Relaxed structures from a DFT study of interstitial H at the (101) twin boundary in C54 TiSi2

They can include metastable forms and reference structures, such as a clean host or a free molecule. Learned potentials proposed many of the starting structures, and made any amorphous part.

A periodic cell (HSi112Ti56), relaxed in r2SCAN with the first 20 atoms held:
169
Lattice="8.228 4.885 0 -8.228 4.885 0 0 0 28.9399" pbc="T T T"
Si 2.457 2.661 0
Ti -3.067 2.868 0
Si -0.41 2.869 0
Si -6.571 5.103 0
Si 1.657 5.103 0
Si -3.704 5.312 0
Ti -1.047 5.31 0
Si 4.524 5.312 0
Ti 7.181 5.31 0
Si 2.457 7.546 0
Ti -3.067 7.753 0
Si -0.41 7.754 0
Ti 1.037 1.695 1.979
Ti -5.151 4.137 1.979
Ti 3.077 4.137 1.979
Ti 1.037 6.58 1.979
Ti 1.037 1.695 26.961
Ti -5.151 4.137 26.961
Ti 3.077 4.137 26.961
Ti 1.037 6.58 26.961
Si 0.29 4.135 2.037
Si -4.403 6.577 2.037
Si 3.824 6.577 2.038
Si 0.291 9.02 2.037
Si -1.76 1.705 2.066
Si -2.353 4.148 2.066
Si 5.874 4.148 2.066
Si -1.759 6.59 2.066
Si -0.304 0.54 4.126
Si -3.807 2.983 4.126
Ti -1.027 2.98 4.127
Si 1.763 2.954 4.092
Si 4.421 2.984 4.126
Si -5.873 5.396 4.093
Ti -3.083 5.424 4.128
Si -0.304 5.425 4.126
Si 2.355 5.397 4.093
Ti 5.145 5.424 4.128
Si 1.763 7.839 4.092
Ti -1.027 7.866 4.128
Si -2.358 1.821 6.201
Si 0.316 1.802 6.189
Si -4.423 4.246 6.193
Ti 1.029 4.244 6.17
Si 3.806 4.246 6.192
Si -1.752 4.263 6.197
Si 6.479 4.264 6.201
Ti -5.138 6.687 6.17
Si -2.357 6.707 6.2
Si 0.314 6.689 6.191
Ti 3.09 6.687 6.171
Ti 1.031 9.129 6.171
Ti -1.022 0.646 8.286
Ti -3.082 3.092 8.288
Si -0.31 3.083 8.252
Si 2.364 3.071 8.254
Ti 5.145 3.09 8.284
Si -6.471 5.513 8.255
Si -3.797 5.53 8.26
Ti -1.023 5.529 8.278
Si 1.759 5.515 8.253
Si 4.428 5.532 8.262
Si -0.304 7.971 8.261
Si 2.368 7.957 8.257
Ti 1.036 1.908 10.329
Si 0.31 4.344 10.302
Ti -5.138 4.354 10.334
Ti 3.091 4.354 10.327
Si -4.42 6.792 10.322
Si -1.757 6.828 10.339
Ti 1.039 6.794 10.335
Si 3.82 6.796 10.332
Si 0.312 9.235 10.329
Si -1.751 1.943 10.363
Si -2.346 4.389 10.367
Si 5.881 4.387 10.358
Si -0.28 0.76 12.428
Si -3.816 3.2 12.431
Si 1.76 3.189 12.393
Si 4.381 3.216 12.397
Si -5.871 5.632 12.399
Si -0.17 5.612 12.386
Si 2.399 5.637 12.398
Si 1.775 8.075 12.402
Ti -1.033 3.201 12.476
Ti -3.063 5.647 12.493
Ti 5.166 5.642 12.475
Ti -1.027 8.067 12.457
H -1.606 6.521 13.239
Si 0.401 2.025 14.475
Ti 3.063 2.033 14.469
Si -2.452 2.212 14.475
Ti -7.182 4.468 14.47
Si -4.515 4.471 14.479
Ti 1.044 4.471 14.464
Si 3.72 4.468 14.477
Si -1.691 4.607 14.503
Si 6.582 4.659 14.465
Si 0.456 6.913 14.495
Ti 3.084 6.913 14.474
Si -2.588 7.224 14.537
Si -0.289 0.746 16.517
Si -3.823 3.197 16.522
Ti -1.039 3.18 16.481
Si 1.747 3.192 16.542
Si -5.875 5.633 16.544
Ti -3.077 5.646 16.462
Si -0.303 5.633 16.51
Si 2.354 5.636 16.542
Ti 5.155 5.636 16.467
Ti -1.045 8.074 16.463
Si 1.76 8.076 16.546
Si 4.368 3.207 16.572
Si -1.766 1.933 18.583
Ti 1.023 1.911 18.608
Ti -5.149 4.352 18.609
Si -2.358 4.378 18.576
Si 0.299 4.353 18.606
Ti 3.074 4.355 18.612
Si 5.87 4.378 18.581
Si -4.431 6.789 18.622
Si -1.761 6.82 18.579
Ti 1.027 6.796 18.608
Si 3.804 6.793 18.61
Si 0.303 9.234 18.61
Ti -1.03 0.644 20.657
Ti -3.091 3.088 20.656
Si -0.314 3.086 20.676
Si 2.355 3.071 20.686
Ti 5.138 3.087 20.658
Si -6.479 5.513 20.683
Si -3.804 5.527 20.681
Ti -1.031 5.531 20.656
Si 1.748 5.515 20.684
Si 4.421 5.528 20.678
Si -0.314 7.971 20.676
Si 2.359 7.955 20.684
Si -2.364 1.82 22.739
Si 0.309 1.804 22.747
Si -4.429 4.245 22.748
Si 3.799 4.246 22.747
Si -1.755 4.262 22.739
Si 6.473 4.262 22.74
Si -2.363 6.705 22.74
Si 0.309 6.688 22.747
Ti 1.024 4.244 22.769
Ti -5.143 6.686 22.769
Ti 3.084 6.686 22.769
Ti 1.025 9.129 22.769
Si -0.307 0.54 24.814
Si -3.809 2.982 24.814
Ti -1.031 2.98 24.812
Si 1.759 2.954 24.848
Si 4.419 2.982 24.814
Si -5.876 5.397 24.848
Ti -3.086 5.422 24.812
Si -0.307 5.425 24.814
Si 2.352 5.397 24.848
Ti 5.142 5.423 24.812
Si 1.759 7.839 24.848
Ti -1.03 7.865 24.812
Si -1.759 1.705 26.873
Si -2.356 4.147 26.873
Si 0.29 4.135 26.903
Si 5.872 4.148 26.873
Si -4.405 6.578 26.903
Si -1.759 6.59 26.873
Si 3.823 6.577 26.903
Si 0.29 9.02 26.903

A periodic cell (HSi112Ti56), relaxed in r2SCAN with the first 20 atoms held:
169
Lattice="8.228 4.885 0 -8.228 4.885 0 0 0 28.9399" pbc="T T T"
Si 2.457 2.661 0
Ti -3.067 2.868 0
Si -0.41 2.869 0
Si -6.571 5.103 0
Si 1.657 5.103 0
Si -3.704 5.312 0
Ti -1.047 5.31 0
Si 4.524 5.312 0
Ti 7.181 5.31 0
Si 2.457 7.546 0
Ti -3.067 7.753 0
Si -0.41 7.754 0
Ti 1.037 1.695 1.979
Ti -5.151 4.137 1.979
Ti 3.077 4.137 1.979
Ti 1.037 6.58 1.979
Ti 1.037 1.695 26.961
Ti -5.151 4.137 26.961
Ti 3.077 4.137 26.961
Ti 1.037 6.58 26.961
Si 0.291 4.134 2.037
Si -4.404 6.577 2.037
Si 3.825 6.577 2.037
Si 0.29 9.02 2.037
Si -1.759 1.706 2.067
Si -2.354 4.148 2.067
Si 5.874 4.148 2.067
Si -1.76 6.591 2.066
Si -0.304 0.541 4.127
Si -3.808 2.984 4.125
Ti -1.03 2.981 4.13
Si 1.76 2.955 4.094
Si 4.42 2.983 4.126
Si -5.874 5.398 4.094
Ti -3.084 5.425 4.129
Si -0.307 5.425 4.123
Si 2.355 5.397 4.093
Ti 5.144 5.424 4.13
Si 1.763 7.84 4.092
Ti -1.03 7.866 4.128
Si -2.361 1.822 6.203
Si 0.31 1.806 6.194
Si -4.42 4.247 6.19
Ti 1.028 4.246 6.174
Si 3.806 4.246 6.193
Si -1.752 4.266 6.204
Si 6.474 4.267 6.199
Ti -5.139 6.688 6.173
Si -2.359 6.708 6.203
Si 0.316 6.687 6.181
Ti 3.089 6.687 6.172
Ti 1.029 9.131 6.172
Si -6.459 5.534 8.244
Si -0.304 7.972 8.223
Ti -1.029 0.643 8.29
Ti -3.087 3.088 8.288
Si -0.313 3.09 8.266
Si 2.362 3.086 8.254
Ti 5.147 3.09 8.297
Si -3.807 5.527 8.263
Ti -1.033 5.533 8.291
Si 1.749 5.523 8.256
Si 4.415 5.532 8.263
Si 2.368 7.964 8.251
Ti 1.034 1.934 10.335
Ti -5.145 4.35 10.337
Si 0.296 4.365 10.341
Ti 3.072 4.36 10.339
Si -4.467 6.801 10.336
Ti 1.038 6.807 10.337
Si 3.817 6.794 10.341
Si 0.39 9.297 10.261
Si -1.749 1.93 10.367
Si -2.347 4.34 10.378
Si 5.823 4.412 10.361
Si -1.919 6.768 10.357
H -0.49 7.777 10.738
Si -0.284 0.738 12.414
Si -3.822 3.195 12.438
Si 1.754 3.185 12.411
Si 4.393 3.201 12.441
Si -5.873 5.629 12.407
Si 2.359 5.622 12.412
Si 1.784 8.065 12.423
Ti -1.039 3.182 12.483
Ti -3.071 5.639 12.475
Si -0.286 5.616 12.46
Ti 5.155 5.637 12.489
Ti -1.05 8.056 12.469
Si 0.401 2.018 14.471
Ti 3.067 2.024 14.474
Si -2.451 2.215 14.475
Ti -7.184 4.466 14.471
Si -4.517 4.468 14.478
Ti 1.042 4.465 14.476
Si 3.707 4.465 14.481
Si -1.67 4.659 14.473
Si 6.575 4.659 14.472
Si 0.403 6.91 14.485
Ti 3.069 6.909 14.475
Si -2.456 7.103 14.476
Si -0.291 0.753 16.514
Si -3.825 3.196 16.516
Ti -1.039 3.195 16.459
Si 1.755 3.186 16.543
Si 4.4 3.196 16.519
Si -5.874 5.63 16.544
Ti -3.078 5.638 16.464
Si -0.294 5.639 16.518
Si 2.353 5.63 16.545
Ti 5.15 5.636 16.461
Ti -1.042 8.08 16.465
Si 1.758 8.074 16.544
Si -1.761 1.936 18.573
Ti 1.028 1.911 18.607
Ti -5.145 4.353 18.607
Si -2.356 4.378 18.574
Si 0.305 4.351 18.606
Ti 3.082 4.353 18.607
Si 5.872 4.379 18.574
Si -4.423 6.794 18.607
Si -1.762 6.821 18.575
Ti 1.028 6.796 18.607
Si 3.806 6.793 18.606
Si 0.304 9.236 18.606
Ti -1.028 0.647 20.652
Ti -3.088 3.088 20.652
Si -0.312 3.087 20.674
Si 2.361 3.071 20.682
Ti 5.14 3.089 20.653
Si -6.477 5.513 20.682
Si -3.804 5.529 20.674
Ti -1.028 5.531 20.653
Si 1.751 5.513 20.681
Si 4.424 5.529 20.674
Si -0.312 7.972 20.674
Si 2.361 7.956 20.681
Si -2.362 1.82 22.737
Si 0.31 1.804 22.745
Si -4.426 4.246 22.745
Si 3.802 4.246 22.745
Si -1.753 4.262 22.737
Si 6.475 4.263 22.737
Si -2.363 6.705 22.737
Si 0.311 6.689 22.745
Ti 1.026 4.245 22.767
Ti -5.142 6.687 22.767
Ti 3.086 6.687 22.767
Ti 1.027 9.13 22.767
Si -0.306 0.541 24.812
Si -3.808 2.983 24.812
Ti -1.03 2.981 24.811
Si 1.76 2.954 24.847
Si 4.419 2.983 24.812
Si -5.875 5.397 24.847
Ti -3.085 5.423 24.811
Si -0.306 5.426 24.812
Si 2.353 5.397 24.847
Ti 5.143 5.423 24.811
Si 1.76 7.839 24.847
Ti -1.03 7.866 24.81
Si -1.758 1.705 26.873
Si -2.356 4.148 26.873
Si 0.29 4.135 26.902
Si 5.872 4.148 26.873
Si -4.404 6.578 26.902
Si -1.758 6.59 26.873
Si 3.824 6.578 26.902
Si 0.29 9.02 26.902

A periodic cell (HSi112Ti56), relaxed in r2SCAN with the first 20 atoms held:
169
Lattice="8.228 4.885 0 -8.228 4.885 0 0 0 28.9399" pbc="T T T"
Si 2.457 2.661 0
Ti -3.067 2.868 0
Si -0.41 2.869 0
Si -6.571 5.103 0
Si 1.657 5.103 0
Si -3.704 5.312 0
Ti -1.047 5.31 0
Si 4.524 5.312 0
Ti 7.181 5.31 0
Si 2.457 7.546 0
Ti -3.067 7.753 0
Si -0.41 7.754 0
Ti 1.037 1.695 1.979
Ti -5.151 4.137 1.979
Ti 3.077 4.137 1.979
Ti 1.037 6.58 1.979
Ti 1.037 1.695 26.961
Ti -5.151 4.137 26.961
Ti 3.077 4.137 26.961
Ti 1.037 6.58 26.961
Si 0.29 4.135 2.037
Si -4.404 6.577 2.038
Si 3.824 6.577 2.038
Si 0.29 9.02 2.038
Si -1.759 1.705 2.067
Si -2.354 4.147 2.067
Si 5.874 4.147 2.067
Si -1.759 6.59 2.067
Si -0.305 0.54 4.127
Si -3.807 2.982 4.127
Ti -1.028 2.98 4.129
Si 1.762 2.953 4.093
Si 4.42 2.982 4.127
Si -5.874 5.396 4.093
Ti -3.084 5.423 4.129
Si -0.305 5.425 4.127
Si 2.354 5.396 4.093
Ti 5.144 5.423 4.129
Si 1.762 7.838 4.093
Ti -1.028 7.865 4.128
Si -2.359 1.818 6.202
Si 0.313 1.802 6.194
Si -4.424 4.244 6.194
Ti 1.028 4.243 6.172
Si 3.804 4.244 6.194
Si -1.752 4.261 6.202
Si 6.476 4.261 6.202
Ti -5.139 6.685 6.172
Si -2.359 6.703 6.201
Si 0.313 6.687 6.194
Ti 3.088 6.685 6.172
Ti 1.028 9.128 6.172
Ti -1.024 0.644 8.285
Ti -3.085 3.087 8.286
Si -0.308 3.085 8.265
Si 2.363 3.069 8.258
Ti 5.143 3.086 8.285
Si -6.473 5.511 8.258
Si -3.8 5.527 8.265
Ti -1.025 5.529 8.286
Si 1.755 5.512 8.258
Si 4.427 5.527 8.265
Si -0.309 7.97 8.264
Si 2.364 7.954 8.258
Ti 1.033 1.908 10.333
Si 0.309 4.348 10.332
Ti -5.141 4.35 10.333
Ti 3.087 4.35 10.332
Si -4.419 6.789 10.33
Ti 1.032 6.793 10.333
Si 3.811 6.79 10.333
Si 0.31 9.233 10.331
Si -1.757 1.933 10.362
Si -2.352 4.375 10.363
Si 5.88 4.375 10.36
Si -1.757 6.817 10.362
Si -0.283 0.75 12.419
Si -3.824 3.191 12.425
Si 1.764 3.187 12.396
Si 4.412 3.191 12.415
Si -5.87 5.629 12.399
Si -0.284 5.635 12.422
Si 2.359 5.631 12.395
Si 1.761 8.07 12.399
Ti -1.036 3.19 12.475
Ti -3.073 5.631 12.475
Ti 5.16 5.633 12.468
Ti -1.033 8.076 12.47
Si 3.723 4.466 14.427
Si 0.399 2.019 14.461
Ti 3.073 2.026 14.471
Si -2.46 2.21 14.465
Ti -7.182 4.466 14.466
Si -4.52 4.461 14.466
Ti 1.051 4.465 14.476
Si -1.66 4.645 14.461
Si 6.575 4.66 14.458
Si 0.396 6.909 14.465
Ti 3.064 6.904 14.473
Si -2.432 7.084 14.451
Si -0.283 0.752 16.511
Si 4.474 3.138 16.451
Si -3.836 3.18 16.516
Ti -1.051 3.186 16.462
Si 1.71 3.154 16.535
Si -5.863 5.633 16.537
Ti -3.074 5.612 16.46
Si -0.344 5.632 16.511
Ti 5.168 5.627 16.466
Si 2.19 5.679 16.527
Ti -1.045 8.083 16.462
Si 1.76 8.106 16.548
H 3.615 4.71 16.898
Si -1.757 1.942 18.581
Ti 1.028 1.911 18.61
Si 0.292 4.349 18.609
Ti -5.145 4.368 18.606
Si -2.361 4.38 18.581
Ti 3.071 4.378 18.595
Si 5.892 4.383 18.592
Si -4.415 6.81 18.592
Si -1.762 6.821 18.579
Ti 1.029 6.796 18.601
Si 3.812 6.822 18.637
Si 0.307 9.239 18.609
Ti -1.027 0.647 20.655
Ti -3.088 3.09 20.657
Si -0.311 3.088 20.679
Si 2.356 3.071 20.682
Ti 5.139 3.088 20.653
Si -6.476 5.517 20.684
Si -3.809 5.533 20.673
Ti -1.031 5.532 20.654
Si 1.748 5.52 20.684
Si 4.425 5.529 20.685
Si -0.311 7.971 20.677
Si 2.36 7.962 20.683
Si -2.361 1.821 22.74
Si 0.311 1.805 22.748
Si -4.425 4.248 22.747
Si 3.801 4.248 22.748
Si -1.754 4.264 22.739
Si 6.474 4.262 22.738
Si -2.363 6.705 22.738
Si 0.309 6.69 22.747
Ti 1.028 4.246 22.765
Ti -5.141 6.689 22.767
Ti 3.085 6.689 22.768
Ti 1.026 9.13 22.767
Si -0.306 0.541 24.814
Si -3.809 2.983 24.813
Ti -1.03 2.981 24.811
Si 1.76 2.955 24.847
Si 4.42 2.983 24.814
Si -5.875 5.398 24.847
Ti -3.085 5.424 24.811
Si -0.306 5.426 24.814
Si 2.353 5.398 24.847
Ti 5.143 5.423 24.812
Si 1.76 7.84 24.847
Ti -1.03 7.866 24.811
Si -1.759 1.705 26.873
Si -2.356 4.148 26.873
Si 0.29 4.135 26.902
Si 5.872 4.148 26.873
Si -4.404 6.577 26.903
Si -1.759 6.59 26.873
Si 3.824 6.578 26.903
Si 0.29 9.02 26.903

A periodic cell (HSi112Ti56), relaxed in r2SCAN with the first 20 atoms held:
169
Lattice="8.228 4.885 0 -8.228 4.885 0 0 0 28.9399" pbc="T T T"
Si 2.457 2.661 0
Ti -3.067 2.868 0
Si -0.41 2.869 0
Si -6.571 5.103 0
Si 1.657 5.103 0
Si -3.704 5.312 0
Ti -1.047 5.31 0
Si 4.524 5.312 0
Ti 7.181 5.31 0
Si 2.457 7.546 0
Ti -3.067 7.753 0
Si -0.41 7.754 0
Ti 1.037 1.695 1.979
Ti -5.151 4.137 1.979
Ti 3.077 4.137 1.979
Ti 1.037 6.58 1.979
Ti 1.037 1.695 26.961
Ti -5.151 4.137 26.961
Ti 3.077 4.137 26.961
Ti 1.037 6.58 26.961
Si 0.291 4.135 2.036
Si -4.404 6.577 2.037
Si 3.824 6.577 2.037
Si 0.29 9.02 2.037
Si -1.76 1.705 2.066
Si -2.354 4.147 2.066
Si 5.874 4.148 2.067
Si -1.76 6.59 2.066
Si -0.306 0.539 4.125
Si -3.807 2.982 4.125
Ti -1.029 2.979 4.127
Si 1.761 2.953 4.093
Si 4.419 2.982 4.126
Si -5.875 5.397 4.092
Ti -3.085 5.423 4.127
Si -0.306 5.424 4.123
Si 2.354 5.396 4.093
Ti 5.143 5.423 4.129
Si 1.763 7.838 4.092
Ti -1.028 7.865 4.128
Si -2.359 1.82 6.202
Si 0.311 1.802 6.191
Si -4.425 4.244 6.19
Ti 1.028 4.243 6.172
Si 3.805 4.244 6.194
Si -1.755 4.259 6.194
Si 6.476 4.263 6.201
Ti -5.141 6.686 6.171
Si -2.36 6.707 6.199
Si 0.315 6.686 6.184
Ti 3.089 6.685 6.171
Ti 1.03 9.129 6.169
Si -0.289 7.976 8.243
Ti -1.025 0.647 8.288
Ti -3.085 3.09 8.289
Si -0.307 3.083 8.262
Si 2.357 3.072 8.255
Ti 5.143 3.087 8.291
Si -6.475 5.514 8.255
Si -3.798 5.527 8.253
Ti -1.017 5.522 8.266
Si 1.759 5.513 8.258
Si 4.425 5.53 8.262
Si 2.367 7.957 8.257
Ti 1.021 1.907 10.331
Ti -5.146 4.35 10.334
Si 0.307 4.35 10.33
Ti 3.091 4.346 10.342
Si 5.878 4.419 10.346
Si -4.47 6.784 10.293
Si -1.673 6.847 10.271
Ti 1.033 6.795 10.336
Si 3.811 6.792 10.335
Si 0.308 9.235 10.33
Si -1.758 1.954 10.362
Si -2.355 4.403 10.36
H -2.57 7.27 11.776
Si -0.297 0.752 12.432
Si -3.831 3.198 12.428
Si 1.708 3.182 12.399
Si -5.891 5.625 12.399
Si -0.276 5.63 12.439
Si 2.352 5.631 12.408
Si 1.761 8.071 12.404
Ti -1.05 3.197 12.481
Si 4.248 3.239 12.473
Ti 5.147 5.638 12.486
Ti -3.081 5.655 12.488
Ti -1.041 8.072 12.463
Si 0.397 2.023 14.478
Ti 3.065 2.029 14.469
Si -2.455 2.22 14.473
Ti -7.187 4.467 14.473
Si -4.518 4.472 14.479
Ti 1.037 4.47 14.476
Si 3.702 4.482 14.518
Si 6.565 4.644 14.471
Si -1.674 4.664 14.477
Si 0.395 6.912 14.481
Ti 3.062 6.919 14.474
Si -2.443 7.094 14.505
Si -0.292 0.755 16.517
Si -3.825 3.196 16.516
Ti -1.042 3.197 16.462
Si 1.754 3.192 16.546
Si 4.404 3.193 16.527
Si -5.874 5.636 16.544
Ti -3.077 5.634 16.482
Si -0.294 5.64 16.523
Si 2.349 5.638 16.549
Ti 5.152 5.638 16.463
Ti -1.037 8.081 16.477
Si 1.756 8.079 16.546
Si -1.761 1.936 18.576
Ti 1.029 1.913 18.609
Ti -5.145 4.356 18.608
Si -2.355 4.377 18.582
Si 0.306 4.353 18.609
Ti 3.082 4.356 18.609
Si 5.873 4.38 18.579
Si -4.424 6.795 18.613
Si -1.762 6.821 18.582
Ti 1.028 6.798 18.61
Si 3.807 6.795 18.608
Si 0.305 9.239 18.61
Ti -1.028 0.648 20.656
Ti -3.088 3.089 20.656
Si -0.312 3.088 20.676
Si 2.361 3.073 20.684
Ti 5.139 3.09 20.657
Si -6.477 5.516 20.684
Si -3.804 5.53 20.678
Ti -1.027 5.532 20.657
Si 1.751 5.515 20.684
Si 4.423 5.53 20.676
Si -0.312 7.974 20.677
Si 2.361 7.958 20.683
Si -2.362 1.82 22.739
Si 0.31 1.805 22.747
Si -4.426 4.247 22.747
Si 3.802 4.247 22.747
Si -1.753 4.263 22.74
Si 6.475 4.263 22.739
Si -2.362 6.705 22.739
Si 0.311 6.69 22.747
Ti 1.026 4.245 22.769
Ti -5.142 6.688 22.769
Ti 3.086 6.688 22.769
Ti 1.027 9.13 22.769
Si -0.306 0.541 24.814
Si -3.808 2.983 24.814
Ti -1.03 2.981 24.812
Si 1.76 2.955 24.848
Si 4.42 2.984 24.814
Si -5.875 5.398 24.848
Ti -3.085 5.423 24.812
Si -0.306 5.426 24.814
Si 2.353 5.398 24.848
Ti 5.143 5.423 24.812
Si 1.76 7.84 24.848
Ti -1.03 7.866 24.812
Si -1.759 1.705 26.873
Si -2.356 4.148 26.873
Si 0.29 4.135 26.903
Si 5.872 4.148 26.873
Si -4.404 6.578 26.903
Si -1.759 6.59 26.873
Si 3.824 6.578 26.903
Si 0.29 9.02 26.903

A periodic cell (HSi112Ti56), relaxed in r2SCAN with the first 20 atoms held:
169
Lattice="8.228 4.885 0 -8.228 4.885 0 0 0 28.9399" pbc="T T T"
Si 2.457 2.661 0
Ti -3.067 2.868 0
Si -0.41 2.869 0
Si -6.571 5.103 0
Si 1.657 5.103 0
Si -3.704 5.312 0
Ti -1.047 5.31 0
Si 4.524 5.312 0
Ti 7.181 5.31 0
Si 2.457 7.546 0
Ti -3.067 7.753 0
Si -0.41 7.754 0
Ti 1.037 1.695 1.979
Ti -5.151 4.137 1.979
Ti 3.077 4.137 1.979
Ti 1.037 6.58 1.979
Ti 1.037 1.695 26.961
Ti -5.151 4.137 26.961
Ti 3.077 4.137 26.961
Ti 1.037 6.58 26.961
Si 0.29 4.135 2.037
Si -4.404 6.577 2.037
Si 3.824 6.577 2.037
Si 0.29 9.02 2.037
Si -1.76 1.704 2.066
Si -2.354 4.147 2.066
Si 5.873 4.147 2.066
Si -1.76 6.589 2.066
Si -0.307 0.539 4.126
Si -3.808 2.981 4.126
Ti -1.029 2.979 4.128
Si 1.76 2.953 4.093
Si 4.419 2.982 4.126
Si -5.875 5.395 4.093
Ti -3.086 5.422 4.127
Si -0.307 5.424 4.126
Si 2.352 5.395 4.093
Ti 5.142 5.422 4.127
Si 1.76 7.837 4.093
Ti -1.029 7.864 4.127
Si -2.362 1.817 6.2
Si 0.312 1.799 6.192
Si -4.427 4.243 6.193
Ti 1.025 4.24 6.17
Si 3.801 4.243 6.192
Si -1.755 4.259 6.199
Si 6.474 4.259 6.2
Ti -5.141 6.684 6.171
Si -2.362 6.702 6.199
Si 0.311 6.685 6.192
Ti 3.087 6.684 6.17
Ti 1.026 9.126 6.171
Ti -1.029 0.642 8.284
Ti -3.088 3.084 8.284
Si -0.317 3.079 8.257
Si 2.361 3.066 8.257
Ti 5.137 3.086 8.281
Si -6.477 5.51 8.256
Si -3.806 5.525 8.263
Ti -1.028 5.524 8.28
Si 1.754 5.511 8.253
Si 4.423 5.526 8.263
Si -0.312 7.967 8.261
Si 2.359 7.952 8.257
Ti 1.03 1.903 10.333
Si 0.319 4.338 10.31
Ti 3.083 4.35 10.332
Ti -5.143 4.351 10.331
Si -4.422 6.791 10.332
Si -1.769 6.816 10.346
Ti 1.029 6.791 10.326
Si 3.81 6.789 10.331
Si 0.304 9.23 10.33
Si -1.758 1.931 10.363
Si -2.356 4.371 10.359
Si 5.872 4.375 10.359
Si -0.321 5.609 12.346
Si -0.291 0.739 12.426
Si -3.823 3.192 12.427
Si 1.752 3.184 12.398
Si 4.398 3.192 12.426
Si -5.861 5.633 12.392
Si 2.353 5.628 12.396
Ti -1.05 8.068 12.45
Si 1.777 8.085 12.382
Ti -1.04 3.18 12.481
Ti -3.076 5.632 12.471
Ti 5.151 5.631 12.477
Si 0.364 6.853 14.319
Si 0.404 2.006 14.47
Ti 3.068 2.021 14.47
Si -2.449 2.204 14.468
Ti -7.176 4.434 14.496
Si -4.507 4.466 14.468
Ti 1.038 4.46 14.464
Si 3.707 4.466 14.466
Si 6.565 4.644 14.466
Si -1.659 4.664 14.464
Ti 3.066 6.911 14.469
Si -2.437 7.097 14.462
H 0.527 8.05 15.67
Si -0.303 0.768 16.525
Si -3.747 3.201 16.508
Ti -1.031 3.201 16.458
Si 1.748 3.191 16.542
Si 4.381 3.201 16.509
Si -0.301 5.649 16.503
Si 2.335 5.623 16.533
Ti 5.155 5.631 16.467
Ti -3.075 5.651 16.464
Ti -1.09 8.088 16.501
Si -5.882 5.65 16.553
Si 1.986 8.082 16.619
Si -1.752 1.945 18.578
Ti 1.031 1.917 18.611
Ti -5.125 4.369 18.62
Si -2.346 4.388 18.58
Si 0.308 4.357 18.602
Ti 3.078 4.362 18.605
Si 5.861 4.39 18.592
Si -4.418 6.808 18.613
Si -1.766 6.827 18.595
Ti 1.034 6.799 18.606
Si 3.818 6.795 18.611
Si 0.316 9.24 18.608
Ti -1.025 0.651 20.655
Ti -3.085 3.093 20.654
Si -0.308 3.092 20.675
Si 2.364 3.078 20.684
Ti 5.141 3.094 20.663
Si -6.473 5.522 20.687
Si -3.799 5.535 20.681
Ti -1.024 5.536 20.657
Si 1.751 5.521 20.683
Si 4.423 5.535 20.682
Si -0.307 7.977 20.676
Si 2.361 7.963 20.684
Si -2.36 1.824 22.739
Si 0.311 1.808 22.747
Si -4.424 4.25 22.748
Si -1.752 4.265 22.739
Si 3.803 4.251 22.75
Si 6.477 4.267 22.74
Si -2.359 6.709 22.742
Si 0.312 6.694 22.747
Ti 1.028 4.249 22.768
Ti -5.14 6.692 22.77
Ti 3.087 6.692 22.77
Ti 1.028 9.133 22.77
Si -0.304 0.543 24.814
Si -3.807 2.985 24.814
Ti -1.029 2.983 24.812
Si 1.761 2.957 24.848
Si 4.421 2.985 24.815
Si -5.874 5.399 24.848
Ti -3.084 5.425 24.812
Si -0.305 5.428 24.814
Si 2.354 5.399 24.848
Ti 5.144 5.426 24.812
Si 1.761 7.842 24.848
Ti -1.028 7.868 24.812
Si -1.758 1.706 26.873
Si -2.355 4.149 26.873
Si 0.29 4.136 26.903
Si 5.873 4.149 26.873
Si -4.404 6.578 26.903
Si -1.758 6.591 26.873
Si 3.824 6.578 26.903
Si 0.29 9.021 26.903
